Relaxed structures from a DFT study of the intrinsic stacking fault on (111) in a random fcc Ir0.833Ru0.167 alloy

They can include metastable forms and reference structures, such as a clean host or a free molecule. Learned potentials proposed many of the starting structures, and made any amorphous part.

The alloy (Ir60Ru12), relaxed in r2SCAN:
72
Lattice="8.1333 -4.6958 0 0 9.3916 0 1.3556 0.7826 13.2652" pbc="T T T"
Ir 5.405 -1.58 1.111
Ir 8.132 -1.563 1.121
Ir 1.362 0.779 1.114
Ir 4.077 0.797 1.124
Ir 6.762 0.8 1.124
Ir 2.738 3.145 1.127
Ru 5.408 3.141 1.131
Ir 8.129 3.128 1.111
Ir 1.367 5.485 1.103
Ru 4.07 5.468 1.102
Ir 6.759 5.465 1.117
Ir 2.718 7.805 1.094
Ir 8.125 -3.128 3.33
Ir 4.073 -0.78 3.337
Ir 6.774 -0.779 3.335
Ir 2.728 1.572 3.319
Ru 5.413 1.581 3.319
Ir 8.123 1.565 3.319
Ir 1.368 3.91 3.328
Ru 4.076 3.905 3.313
Ir 6.748 3.903 3.323
Ir 2.727 6.25 3.322
Ir 5.409 6.257 3.325
Ir 1.35 8.61 3.325
Ru 6.767 -2.349 5.549
Ir 5.419 -0.011 5.544
Ir 8.129 -0.006 5.542
Ir 1.348 2.348 5.54
Ir 4.076 2.35 5.546
Ir 6.768 2.349 5.536
Ir 2.723 4.708 5.534
Ir 5.415 4.706 5.537
Ir 8.124 4.703 5.543
Ir 1.366 7.047 5.546
Ru 4.079 7.048 5.535
Ir 2.725 -0.004 5.551
Ir 5.415 -1.566 7.734
Ir 8.126 -1.57 7.738
Ir 6.755 0.792 7.745
Ir 1.356 5.477 7.749
Ir 4.074 5.467 7.748
Ir 6.773 5.475 7.745
Ir 2.73 7.835 7.741
Ir 1.379 0.79 7.755
Ru 4.067 0.8 7.772
Ir 2.74 3.119 7.778
Ru 5.404 3.123 7.769
Ir 8.123 3.134 7.753
Ir 8.14 -3.131 9.947
Ru 2.72 1.568 9.946
Ir 5.409 1.569 9.936
Ir 8.136 1.565 9.95
Ir 4.065 -0.776 9.968
Ir 6.776 -0.786 9.963
Ir 1.372 3.909 9.954
Ru 4.068 3.907 9.953
Ir 6.768 3.907 9.953
Ir 2.719 6.261 9.958
Ir 5.417 6.257 9.961
Ir 1.362 8.618 9.966
Ru 5.415 -1.567 12.176
Ir 8.124 -1.567 12.18
Ir 1.359 0.776 12.171
Ir 4.063 0.772 12.162
Ir 6.772 0.778 12.184
Ir 2.712 3.126 12.158
Ir 5.421 3.132 12.18
Ir 8.139 3.13 12.188
Ir 1.364 5.481 12.178
Ir 4.071 5.486 12.18
Ir 6.769 5.481 12.192
Ru 2.718 7.825 12.175

The alloy (Ir60Ru12), relaxed in r2SCAN:
72
Lattice="8.1333 -4.6958 0 0 9.3916 0 -1.3556 0.7826 13.2652" pbc="T T T"
Ir 4.068 -0.794 1.144
Ir 6.782 -0.787 1.14
Ir 2.713 1.572 1.145
Ir 5.418 1.571 1.143
Ru 4.063 3.92 1.121
Ir 6.766 3.92 1.134
Ir 0.009 6.264 1.139
Ru 2.719 6.253 1.137
Ir 5.418 6.252 1.122
Ir 1.36 8.602 1.141
Ir -0.002 1.568 1.15
Ir 1.367 3.917 1.153
Ir 4.075 -2.353 3.33
Ir 2.703 0.015 3.343
Ir 5.429 -0.015 3.349
Ir 6.78 2.348 3.342
Ru 1.333 2.354 3.343
Ir 4.052 2.36 3.335
Ir 2.716 4.691 3.326
Ir 5.429 4.705 3.339
Ir 1.364 7.038 3.337
Ru 6.8 -2.354 3.36
Ir -0.01 0.028 3.356
Ir 0.003 4.664 3.351
Ru 6.783 -3.894 5.544
Ir 1.341 0.8 5.54
Ir 6.785 0.774 5.546
Ru -0.005 3.113 5.536
Ir 5.448 -1.579 5.553
Ir 4.068 0.777 5.553
Ir 2.702 3.129 5.558
Ir 5.42 3.147 5.557
Ir 1.356 5.474 5.559
Ir 4.072 5.475 5.56
Ir -0.008 7.837 5.558
Ir 2.714 7.817 5.558
Ir 4.061 -0.789 7.771
Ir 6.779 -0.792 7.773
Ir -0.004 1.572 7.763
Ir 2.706 1.581 7.774
Ir 5.415 1.579 7.764
Ir 1.364 3.91 7.772
Ru 4.061 3.929 7.776
Ir 6.769 3.92 7.762
Ru 2.715 6.247 7.765
Ir 0.01 6.258 7.77
Ir 5.415 6.253 7.768
Ir 1.36 8.599 7.775
Ru 6.78 -2.346 9.999
Ir -0.004 0.02 9.979
Ir 2.706 0.01 9.972
Ir 5.425 -0.022 9.99
Ir 6.777 2.344 9.974
Ru 1.342 2.352 9.984
Ir 4.052 2.359 9.969
Ir 0.001 4.671 9.976
Ir 2.72 4.698 9.971
Ir 5.415 4.71 9.976
Ir 1.368 7.036 9.968
Ir 4.079 7.036 9.997
Ir 6.766 -3.904 12.176
Ru 5.421 -1.572 12.188
Ir 1.355 0.787 12.169
Ir 4.068 0.775 12.181
Ir 6.774 0.775 12.179
Ir -0.006 3.128 12.167
Ir 2.71 3.141 12.185
Ir 5.417 3.14 12.175
Ir 1.365 5.48 12.201
Ru 4.065 5.482 12.192
Ir 0 7.825 12.191
Ir 2.72 7.816 12.186

The alloy (Ir60Ru12), relaxed in r2SCAN:
72
Lattice="8.1333 -4.6958 0 0 9.3916 0 0 -1.5653 13.2651" pbc="T T T"
Ir 6.77 -3.921 1.116
Ir 2.714 -1.57 1.134
Ir 5.42 -1.574 1.116
Ir 8.129 -1.571 1.113
Ir 1.355 0.779 1.139
Ir 4.065 0.789 1.13
Ir 6.773 0.79 1.12
Ir 2.724 3.134 1.124
Ru 5.422 3.141 1.125
Ir 8.127 3.133 1.137
Ir 1.364 5.476 1.121
Ru 4.075 5.471 1.118
Ir 6.78 -2.356 3.349
Ir 4.064 -2.342 3.337
Ru 2.702 0.002 3.349
Ir 4.068 2.347 3.346
Ir 6.783 2.36 3.345
Ir 0.002 4.696 3.348
Ir 2.716 4.696 3.344
Ir 5.428 4.696 3.325
Ru 0.006 -0.002 3.362
Ir 5.414 0.003 3.353
Ir 1.356 2.33 3.351
Ir 1.353 7.06 3.359
Ir 6.806 -3.929 5.543
Ir 2.693 -1.544 5.537
Ru 1.35 0.76 5.52
Ir 0.008 3.119 5.548
Ru 0.006 7.851 5.53
Ir 5.423 -1.57 5.553
Ir 4.053 0.783 5.553
Ir 6.775 0.802 5.562
Ir 2.713 3.123 5.56
Ir 5.427 3.126 5.567
Ir 1.349 5.492 5.557
Ir 4.069 5.47 5.562
Ir 5.415 -3.138 7.763
Ir 1.352 -0.774 7.755
Ir 4.064 -0.768 7.765
Ir 6.771 -0.77 7.756
Ir 0 1.556 7.764
Ir 2.724 1.566 7.764
Ru 5.421 1.583 7.766
Ir 8.124 1.573 7.754
Ir 1.367 3.908 7.759
Ru 4.072 3.9 7.755
Ir 6.772 3.907 7.757
Ir 2.716 6.25 7.762
Ir 6.78 -2.366 9.988
Ir 4.061 -2.335 9.974
Ru 0.006 -0.001 9.984
Ru 2.697 -0.001 9.972
Ir 5.409 0.009 9.972
Ir 1.353 2.322 9.971
Ir 4.072 2.345 9.973
Ir 6.775 2.356 9.972
Ir 0.002 4.691 9.974
Ir 2.72 4.689 9.974
Ir 5.433 4.691 9.985
Ir 1.354 7.06 9.983
Ru 6.779 -3.93 12.186
Ir 2.712 -1.557 12.172
Ir 5.425 -1.578 12.185
Ir 8.129 -1.577 12.18
Ir 1.346 0.774 12.166
Ir 4.073 0.796 12.192
Ir 6.763 0.803 12.194
Ir 2.73 3.135 12.197
Ru 5.42 3.136 12.213
Ir 8.114 3.149 12.179
Ir 1.352 5.483 12.187
Ir 4.087 5.458 12.194

The alloy (Ir60Ru12), relaxed in r2SCAN:
72
Lattice="8.1333 -4.6958 0 0 9.3916 0 1.3556 0.7826 13.2647" pbc="T T T"
Ir 5.423 -1.581 1.119
Ir 8.13 -1.58 1.132
Ir 1.353 0.794 1.146
Ir 4.063 0.798 1.135
Ir 6.771 0.791 1.122
Ir 2.73 3.133 1.143
Ir 8.119 3.135 1.129
Ru 5.416 3.152 1.129
Ir 1.37 5.475 1.125
Ru 4.083 5.461 1.12
Ir 6.762 5.473 1.12
Ir 2.72 7.819 1.129
Ir 4.063 -0.774 3.331
Ir 6.786 -0.793 3.325
Ir 5.411 1.566 3.325
Ir 8.134 1.568 3.324
Ir 1.363 3.9 3.347
Ir 4.064 3.908 3.325
Ir 6.779 3.919 3.326
Ir 2.714 6.262 3.322
Ir 5.431 6.257 3.319
Ir 1.355 8.629 3.34
Ru 8.145 -3.131 3.352
Ru 2.704 1.567 3.358
Ir 8.145 -1.577 5.549
Ru 1.356 0.791 5.526
Ir 4.05 0.793 5.546
Ru 2.706 3.119 5.544
Ir 5.422 -1.566 5.565
Ir 6.777 0.782 5.554
Ir 5.415 3.133 5.565
Ir 8.136 3.141 5.567
Ir 1.359 5.47 5.556
Ir 4.065 5.472 5.557
Ir 6.784 5.477 5.557
Ir 2.705 7.834 5.562
Ru 5.429 6.245 7.748
Ir 1.345 8.622 7.749
Ir 8.129 -3.141 7.756
Ir 4.068 -0.791 7.764
Ir 6.773 -0.794 7.761
Ir 2.705 1.576 7.752
Ir 5.417 1.582 7.768
Ir 8.126 1.576 7.758
Ir 1.361 3.896 7.762
Ir 4.076 3.909 7.754
Ru 6.772 3.93 7.758
Ir 2.723 6.257 7.761
Ir 6.787 -2.352 9.975
Ir 2.707 0.016 9.97
Ir 5.415 0.011 9.962
Ir 8.133 -0.018 9.979
Ru 4.055 2.349 9.965
Ru 1.36 2.35 9.973
Ir 6.764 2.358 9.963
Ir 2.711 4.672 9.962
Ir 5.43 4.696 9.967
Ir 8.13 4.705 9.963
Ir 1.355 7.038 9.966
Ir 4.075 7.036 9.962
Ir 5.442 -1.582 12.191
Ru 8.137 -1.578 12.185
Ir 1.339 0.799 12.177
Ir 4.07 0.792 12.173
Ir 6.786 0.77 12.183
Ir 2.703 3.123 12.173
Ir 5.426 3.141 12.19
Ir 8.121 3.147 12.191
Ir 1.353 5.469 12.179
Ir 4.081 5.483 12.191
Ru 6.775 5.482 12.19
Ir 2.71 7.831 12.191

The alloy (Ir60Ru12), relaxed in r2SCAN:
72
Lattice="8.1333 -4.6958 0 0 9.3916 0 -1.3556 0.7826 13.2653" pbc="T T T"
Ir 5.422 -1.58 1.122
Ir 1.353 0.79 1.141
Ir 4.066 0.794 1.128
Ir 6.769 0.793 1.125
Ir -0.006 3.123 1.127
Ir 2.726 3.135 1.14
Ru 5.413 3.147 1.12
Ir 1.368 5.48 1.123
Ru 4.079 5.464 1.118
Ir 6.758 5.472 1.11
Ir -0.013 7.829 1.133
Ir 2.72 7.815 1.129
Ir 1.346 -0.752 3.347
Ir 4.057 -0.77 3.333
Ir 6.785 -0.798 3.332
Ir 5.407 1.573 3.329
Ir 1.359 3.884 3.348
Ir 4.069 3.908 3.316
Ir 6.784 3.924 3.335
Ir 0.003 6.259 3.33
Ir 2.718 6.256 3.328
Ir 5.431 6.254 3.325
Ru 0.024 1.562 3.374
Ru 2.684 1.571 3.352
Ir 6.793 -2.356 5.537
Ru 0.002 0.01 5.538
Ir 2.699 0.011 5.527
Ir 5.42 -0.001 5.54
Ru 1.353 2.342 5.526
Ir 4.054 2.35 5.542
Ir 6.78 2.358 5.533
Ir 0.005 4.69 5.533
Ir 5.425 4.694 5.541
Ir 1.354 7.049 5.548
Ir 4.064 7.04 5.548
Ir 2.709 4.691 5.561
Ir 4.065 -0.79 7.764
Ir 6.78 -0.787 7.778
Ir 0.003 1.564 7.754
Ir 2.71 1.573 7.759
Ir 5.418 1.576 7.762
Ir 1.365 3.912 7.759
Ru 4.061 3.92 7.762
Ir 6.774 3.917 7.753
Ir 0.009 6.26 7.766
Ru 2.714 6.253 7.756
Ir 5.416 6.256 7.774
Ir 1.358 8.604 7.756
Ru 6.782 -2.345 9.972
Ir -0.002 0.02 9.97
Ir 2.706 0.013 9.965
Ir 5.424 -0.02 9.98
Ru 1.343 2.348 9.954
Ir 6.779 2.347 9.965
Ir 4.051 2.361 9.957
Ir 0.002 4.67 9.966
Ir 2.72 4.694 9.955
Ir 5.415 4.706 9.964
Ir 1.368 7.036 9.959
Ir 4.077 7.036 9.971
Ir 6.762 -3.895 12.169
Ru 5.429 -1.578 12.174
Ir 1.357 0.791 12.162
Ir 4.073 0.768 12.176
Ir 6.775 0.772 12.17
Ir -0.007 3.122 12.163
Ir 2.717 3.139 12.182
Ir 5.412 3.146 12.181
Ir 1.372 5.483 12.181
Ru 4.068 5.483 12.183
Ir -0.003 7.83 12.18
Ir 2.729 7.809 12.181

The alloy (Ir60Ru12), relaxed in r2SCAN:
72
Lattice="8.1333 -4.6958 0 0 9.3916 0 0 -1.5653 13.2645" pbc="T T T"
Ir 6.762 -3.918 1.103
Ir 2.718 -1.576 1.117
Ir 5.422 -1.579 1.113
Ir 8.128 -1.572 1.12
Ir 1.355 0.791 1.13
Ir 4.066 0.795 1.12
Ir 6.772 0.792 1.116
Ir 2.73 3.136 1.132
Ru 5.417 3.15 1.112
Ir 8.122 3.135 1.122
Ir 1.368 5.479 1.113
Ru 4.08 5.463 1.106
Ir 5.431 -3.135 3.322
Ir 1.347 -0.758 3.346
Ir 4.061 -0.771 3.333
Ir 6.783 -0.796 3.336
Ru 2.689 1.567 3.336
Ir 5.408 1.57 3.332
Ir 1.357 3.886 3.341
Ir 4.068 3.906 3.323
Ir 6.783 3.919 3.333
Ir 0.003 6.259 3.33
Ir 2.718 6.257 3.333
Ru 0.019 1.561 3.356
Ir 6.805 -2.366 5.536
Ru 0.007 0.02 5.544
Ir 2.692 0.019 5.53
Ir 5.42 -0.004 5.543
Ru 1.35 2.328 5.525
Ir 0.008 4.686 5.537
Ir 1.346 7.059 5.544
Ir 4.069 -2.36 5.551
Ir 4.055 2.348 5.55
Ir 6.773 2.369 5.552
Ir 2.713 4.69 5.554
Ir 5.426 4.689 5.563
Ir 6.773 -3.922 7.749
Ir 5.416 -1.572 7.747
Ir 1.354 0.78 7.745
Ir 6.772 0.79 7.744
Ir 0 3.124 7.734
Ir 2.72 3.133 7.742
Ir 8.127 3.135 7.75
Ir 1.364 5.475 7.743
Ru 4.071 5.471 7.749
Ir 2.713 -1.57 7.755
Ir 4.064 0.789 7.753
Ru 5.422 3.138 7.758
Ir 6.778 -2.358 9.98
Ir 4.063 -2.342 9.96
Ru 0.001 0.001 9.974
Ru 2.704 0.001 9.962
Ir 5.414 0.004 9.977
Ir 1.355 2.332 9.962
Ir 4.068 2.347 9.973
Ir 6.778 2.36 9.968
Ir 0.001 4.696 9.969
Ir 2.716 4.695 9.967
Ir 5.428 4.694 9.965
Ir 1.355 7.059 9.974
Ru 6.782 -3.93 12.157
Ir 2.713 -1.554 12.159
Ir 5.429 -1.58 12.175
Ir 8.13 -1.578 12.171
Ir 1.346 0.775 12.153
Ir 4.07 0.795 12.178
Ir 6.764 0.801 12.185
Ir 2.731 3.134 12.181
Ru 5.421 3.137 12.184
Ir 8.111 3.153 12.161
Ir 1.355 5.484 12.179
Ir 4.088 5.46 12.183

The alloy (Ir60Ru12), relaxed in r2SCAN:
72
Lattice="8.1333 -4.6958 0 0 9.3916 0 1.3556 0.7826 13.2648" pbc="T T T"
Ir 5.424 -1.585 1.108
Ir 8.127 -1.58 1.116
Ir 1.351 0.792 1.137
Ir 4.066 0.797 1.123
Ir 6.769 0.791 1.119
Ir 2.73 3.134 1.129
Ir 8.118 3.137 1.121
Ru 5.414 3.152 1.098
Ir 1.369 5.476 1.115
Ru 4.084 5.461 1.099
Ir 6.758 5.472 1.093
Ir 2.718 7.816 1.117
Ru 8.155 -3.132 3.347
Ir 4.056 -0.77 3.324
Ir 6.782 -0.797 3.324
Ru 2.69 1.569 3.329
Ir 5.408 1.571 3.324
Ir 8.134 1.563 3.32
Ir 1.358 3.887 3.332
Ir 4.07 3.907 3.315
Ir 6.785 3.92 3.324
Ir 2.716 6.257 3.323
Ir 5.43 6.257 3.31
Ir 1.346 8.634 3.333
Ir 6.802 -2.361 5.541
Ir 2.698 0.018 5.53
Ir 5.426 -0.004 5.541
Ir 8.142 -0.006 5.537
Ru 1.348 2.331 5.527
Ir 4.057 2.347 5.549
Ir 6.776 2.367 5.548
Ir 2.711 4.692 5.549
Ir 5.425 4.691 5.547
Ru 8.137 4.714 5.534
Ir 4.072 7.035 5.548
Ir 1.35 7.057 5.547
Ir 6.773 0.793 7.746
Ir 8.124 3.143 7.744
Ir 1.367 5.474 7.746
Ir 2.717 7.818 7.75
Ir 5.419 -1.576 7.753
Ir 8.139 -1.578 7.753
Ir 1.35 0.795 7.751
Ir 4.06 0.799 7.757
Ir 2.723 3.125 7.759
Ru 5.417 3.148 7.758
Ru 4.076 5.463 7.754
Ir 6.776 5.47 7.751
Ir 4.066 -0.777 9.949
Ir 5.414 1.569 9.942
Ir 4.067 3.911 9.942
Ir 2.714 6.259 9.94
Ru 8.137 -3.129 9.975
Ir 6.785 -0.793 9.966
Ru 2.704 1.567 9.962
Ir 8.133 1.566 9.951
Ir 1.353 3.897 9.961
Ir 6.78 3.924 9.955
Ir 5.433 6.259 9.962
Ir 1.353 8.625 9.954
Ir 5.435 -1.574 12.191
Ru 8.13 -1.576 12.163
Ir 1.341 0.79 12.153
Ir 4.063 0.787 12.167
Ir 6.779 0.774 12.18
Ir 2.702 3.125 12.173
Ir 5.426 3.139 12.189
Ir 8.127 3.139 12.19
Ir 1.352 5.468 12.176
Ir 4.077 5.479 12.184
Ru 6.779 5.482 12.175
Ir 2.708 7.827 12.182
